Relaxed surfaces of Tl4TiO4 (I-4)

Miller indices refer to the conventional cell with roughly a = 7.6 Å, c = 6.5 Å. A slab's termination, or an adsorbate's site, needn't be the most stable one. Unless it was free, the lattice is the bulk crystal's, which may come from another functional.

A (110) slab (12 O, 3 Ti and 12 Tl atoms), relaxed in r2SCAN+rVV10:
27
Lattice="6.1918 0 0 -3.0499 5.3886 0 0 0 31.6071" pbc="T T F"
Tl -2.013 5.28 7.672
Tl 3.692 1.536 9.211
O -0.024 1.263 9.299
O 3.854 3.917 9.675
Ti 3.12 5.354 10.576
O 1.4 5.309 11.176
Tl -0.352 3.641 11.426
O 1.066 0.251 12.002
Tl 2.476 2.138 12.68
Tl 5.26 0.583 13.651
O 1.316 3.864 14.458
Tl -1.189 4.135 14.695
O 2.203 1.157 14.987
Ti 1.543 2.646 15.804
O -0.078 2.487 16.62
Tl 4.184 1.002 16.912
O 2.714 3.049 17.149
Tl -2.083 4.865 17.956
Tl 0.642 3.208 18.927
O -0.307 1.052 19.606
Tl 3.342 1.487 20.181
O 3.93 3.833 20.431
Ti 3.122 5.353 21.031
O 1.511 5.283 21.932
O 1.111 0.601 22.308
Tl -0.482 3.97 22.396
Tl 5.587 0.849 23.935

A (110) slab (12 O, 3 Ti and 12 Tl atoms), relaxed in r2SCAN+rVV10 with the first 11 atoms held:
27
Lattice="6.1918 0 0 -3.0499 5.3886 0 0 0 29.8867" pbc="T T F"
Tl -2.1 4.941 11.839
Tl 0.714 3.3 12.699
O -0.221 1.212 13.596
Tl 3.464 1.484 13.898
O 3.834 3.901 14.142
Ti 0 0 14.943
O 1.507 5.258 15.745
Tl -0.414 3.745 15.989
O 1.164 0.405 16.29
Tl 2.52 2.247 17.188
Tl 5.335 0.606 18.048
Tl 5.195 1.314 7.426
Tl -0.855 4.858 8.374
O 3 1.825 8.63
O 1.584 4.655 8.682
Ti 1.821 2.996 9.423
O 0.154 2.283 9.547
Tl 4.404 1.198 10.639
O 2.521 3.213 11.107
O 1.554 3.777 18.78
Tl -1.127 4.423 19.248
O 1.911 1.258 20.34
Ti 1.71 3.061 20.464
O 3.271 3.671 21.204
O 0.11 3.51 21.257
Tl 4.649 1.649 21.513
Tl -1.416 5.168 22.461

A (101) slab (12 O, 3 Ti and 12 Tl atoms), relaxed in r2SCAN+rVV10 with the first 9 atoms held:
27
Lattice="6.1918 0 0 -1.571 5.9892 0 0 0 28.0589" pbc="T T F"
Tl 4.091 4.559 12.163
O 5.405 1.094 12.27
Tl 1.157 2.814 12.961
Ti 4.713 1.141 13.959
O 3.078 1.915 14.203
O 2.921 5.382 14.435
Tl 0.414 5.529 14.814
O -0.315 2.162 14.926
Tl 3.856 3.641 15.896
Tl 2.557 1.146 7.48
O 2.32 3.525 7.565
Tl 4.212 5.124 8.051
Ti 1.607 3.597 9.211
O -0.074 4.291 9.424
O 1.487 1.814 9.679
Tl 5.125 1.884 9.977
O 2.736 4.706 10.136
Tl 2.286 0.037 11.157
Tl 1.042 2.078 16.949
O 0.865 4.583 17.036
Tl 4.245 0.462 17.844
Ti 0.133 4.654 18.711
O 4.619 5.356 18.928
O -0.062 2.919 19.256
O 1.219 5.718 19.661
Tl 3.637 3.331 19.765
Tl 0.789 1.063 20.7

A (312) slab (24 O, 6 Ti and 24 Tl atoms), relaxed in r2SCAN+rVV10 with the first 21 atoms held:
54
Lattice="6.1918 0 0 0.0921 15.1853 0 0 0 27.9785" pbc="T T F"
O 5.313 7.773 11.616
O 2.986 9.865 11.797
O 5.785 10.629 11.807
Tl 3.764 12.01 12.913
Tl 2.428 3.064 13.044
Tl 1.065 8.963 13.036
Ti 6.192 15.073 13.035
O 1.258 5.48 13.123
Tl 4.942 5.885 13.145
O 0.692 13.453 13.514
O 4.464 0.36 13.695
O 1.072 1.124 13.705
Tl 5.243 2.505 14.811
Ti 1.479 5.568 14.933
Tl 3.999 8.744 14.942
Tl 2.636 14.643 14.934
O 2.829 11.16 15.021
Tl 0.322 11.566 15.043
O 2.171 3.948 15.412
O 6.035 6.041 15.593
O 2.643 6.805 15.603
Tl 4.143 1.718 7.34
O 3.012 3.815 7.568
Tl 0.608 4.147 7.56
Tl 5.401 6.986 9.201
Ti 3.106 3.79 9.381
O 4.361 9.248 9.362
Tl 2.017 9.703 9.442
O 3.922 2.175 9.699
O 1.349 4.068 9.864
O 4.111 5.074 10.152
Tl 2.041 6.369 11.025
Tl 3.486 0.114 11.138
Ti 4.631 9.39 11.145
Tl 0.879 12.691 11.103
Tl 5.742 3.075 11.236
O 5.986 15.015 11.244
O 4.163 1.49 16.753
Ti 2.938 11.159 16.842
Tl 1.623 2.108 16.857
Tl 4.236 5.282 16.855
Tl 5.669 14.232 16.914
Tl 1.45 8.039 17.345
O 3.516 9.487 17.258
O 1.262 11.43 17.442
O 4.1 12.386 17.626
Ti 4.354 1.581 18.548
Tl 5.576 10.746 18.809
Tl 2.819 13.773 19.081
O 4.911 15.099 19.095
O 2.751 2.194 19.213
O 5.566 2.799 19.174
Tl 3.848 4.208 20.081
Tl 0.806 1.437 20.535

A (211) slab (16 O, 4 Ti and 16 Tl atoms), relaxed in r2SCAN+rVV10 with the first 15 atoms held:
36
Lattice="6.1918 0 0 -1.4789 9.6925 0 0 0 28.2182" pbc="T T F"
Tl 2.193 3.629 11.947
Ti 4.621 6.609 12.666
O 5.313 4.926 12.819
Tl 2.428 0.029 13.298
O 2.986 6.943 13.406
O -0.407 7.69 13.566
O 1.258 2.383 13.847
Tl 4.942 2.776 13.949
Tl 1.065 5.815 14.445
Tl 3.764 8.828 14.921
Ti 1.479 2.115 15.64
O 2.171 0.433 15.792
Tl 3.999 5.228 16.271
O -0.156 2.449 16.38
O 2.643 3.196 16.54
Tl 2.74 9.483 7.394
O 3.075 1.792 8.018
Tl 0.666 2.181 8.113
Ti 3.17 1.41 9.791
O 2.489 9.449 9.791
O 1.42 1.606 10.328
Tl -0.695 4.65 10.334
O 4.21 2.492 10.794
Tl 2.015 7.206 10.833
O 4.416 6.858 10.887
Tl 5.779 0.442 11.504
O 2.597 7.532 16.672
Tl 0.107 8.052 16.857
Tl 4.212 1.442 17.484
Tl 1.221 4.105 18.303
Ti 2.786 7.241 18.457
O 3.342 5.527 18.637
O 1.154 7.636 19.208
O 3.943 8.324 19.359
Tl -0.828 6.61 20.318
Tl 2.17 9.459 20.493

A (123) slab (24 O, 6 Ti and 24 Tl atoms), relaxed in r2SCAN+rVV10 with the first 22 atoms held:
54
Lattice="6.1918 0 0 1.571 16.2715 0 0 0 26.9876" pbc="T T F"
O 2.827 8.901 11.091
O 3.926 12.191 11.352
O 1.442 6.378 12.334
O 1.599 13.996 12.425
Tl 5.127 6.721 12.552
Tl 5.87 3.436 12.664
Ti 3.234 13.227 12.686
Tl 0.806 0.118 12.77
Tl 4.183 10.091 12.76
O 4.398 14.623 12.863
O 3.926 1.64 13.124
O 3.013 12.099 14.105
O 1.599 3.445 14.197
Tl 6.698 12.442 14.323
Tl 1.249 9.157 14.436
Ti 3.234 2.677 14.458
Tl 2.377 5.839 14.541
Tl 5.754 15.813 14.531
O 4.398 4.072 14.634
O 5.497 7.362 14.895
O 3.013 1.549 15.877
O 3.17 9.167 15.968
Tl 2.604 2.85 7.402
O 0.758 1.239 7.933
Tl 6.541 5.638 8.413
O 4.363 2.542 9.029
Tl 4.243 8.444 9.082
Tl 2.58 15.451 9.085
Ti 6.116 2.126 9.258
O 0.986 3.621 9.489
O 2.338 6.465 9.549
O 6.244 8.185 10.529
O 6.078 0.835 10.588
Tl 3.584 0.888 10.8
Tl 1.14 10.629 10.847
Tl 2.838 4.347 10.874
Ti 1.675 7.468 10.909
Tl 5.795 13.86 10.876
Tl 0.577 2.08 16.073
Tl 2.728 15.018 16.144
Ti 4.842 8.447 16.213
Tl 3.842 11.604 16.315
Tl 5.668 5.372 16.422
O 6.028 9.828 16.373
O 7.208 13.029 16.569
O 4.614 7.328 17.603
O 4.649 14.736 17.588
Tl 2.254 7.684 17.819
Ti 6.364 14.081 17.829
O 7.396 15.554 17.992
Tl 3.85 0.846 18.182
Tl 7.247 11.02 18.214
O 6.143 12.978 19.239
Tl 3.788 13.414 19.521

A (112) slab (16 O, 4 Ti and 16 Tl atoms), relaxed in r2SCAN+rVV10 with the first 14 atoms held:
36
Lattice="6.1918 0 0 0 10.6979 0 0 0 25.9105" pbc="T T F"
Tl 2.612 2.244 11.24
O 0.028 6.15 11.557
Ti 1.663 5.349 11.688
O 2.827 6.696 12.093
Tl 0.806 8.454 12.293
Tl 5.87 1.045 12.739
O 1.442 4.002 12.9
O 3.926 9.897 12.895
Tl 5.127 4.304 13.172
Tl 4.183 7.593 13.935
O 1.599 0.801 14.252
Ti 3.234 0 14.382
O 4.398 1.347 14.787
Tl 2.377 3.105 14.988
Tl 2.608 1.207 7.414
O 0.852 10.043 7.625
Tl 1.029 7.821 8.486
O 4.558 0.774 8.901
Ti 0.027 0.033 9.056
O 1.093 1.453 9.544
Tl 5.601 3.136 9.484
Tl 4.23 6.301 10.032
O 2.309 4.511 10.232
O 6.05 9.291 10.194
Tl 3.544 9.605 10.489
Tl 1.155 6.544 15.397
O 5.59 4.536 15.496
O 3.02 9.391 15.626
Tl 0.569 9.873 15.892
Tl 5.683 2.34 16.768
O 3.053 6.054 16.812
Ti 4.773 5.379 16.92
O 5.813 6.799 17.303
Tl 3.841 8.323 17.769
O 4.576 4.051 18.131
Tl 2.214 4.418 18.481

A (103) slab (24 O, 6 Ti and 24 Tl atoms), relaxed in r2SCAN+rVV10 with the first 22 atoms held:
54
Lattice="7.5646 0 0 -3.7823 11.7677 0 0 0 27.0347" pbc="T T F"
O 4.168 7.245 11.36
O 2.263 0.547 11.461
Tl 5.238 3.972 11.527
O 5.301 1.291 11.665
Tl 2.326 5.607 11.976
Tl -0.848 7.082 12.191
O 3.396 10.174 12.165
Ti 3.782 8.461 12.665
Tl 0.848 9.89 12.962
O 0.386 2.771 13.365
O 2.263 7.841 13.466
Tl -2.326 11.266 13.531
O -2.263 8.585 13.67
Tl 6.109 1.134 13.981
Tl 2.934 2.608 14.195
O -0.386 5.701 14.17
Ti 0 3.988 14.67
Tl 4.63 5.416 14.967
O 0.386 10.065 15.369
O 6.045 3.367 15.47
Tl 1.456 6.793 15.536
O 1.519 4.112 15.675
O 0.485 4.375 7.494
Tl 6.271 2.871 7.927
Tl 2.897 4.23 8.083
O -0.421 7.293 8.276
Ti 0.026 5.598 8.738
Tl 4.715 7.054 8.886
Tl 1.408 8.308 9.363
O 0.354 11.765 9.384
O -1.503 4.885 9.473
O 1.557 5.852 9.727
Tl -1.442 10.309 9.899
Tl 2.806 11.525 10.111
O 3.352 2.92 10.166
Ti 3.777 1.214 10.662
Tl 0.829 2.559 10.957
Tl -1.455 8.449 15.986
Tl 2.961 10.118 16.115
O 3.283 1.226 16.194
Ti 0.015 11.287 16.68
Tl 1.055 1.008 17.141
O 4.219 5.646 17.338
Tl 5.219 2.292 17.576
O -1.457 10.642 17.553
O 1.548 11.481 17.585
O 3.235 8.675 17.97
Tl 2.287 4.151 18.116
Tl -1.038 5.62 18.448
Ti 3.706 6.976 18.508
Tl 1.029 8.542 19.076
O 2.185 6.381 19.261
O 5.19 7.235 19.516
Tl -2.572 9.739 19.597
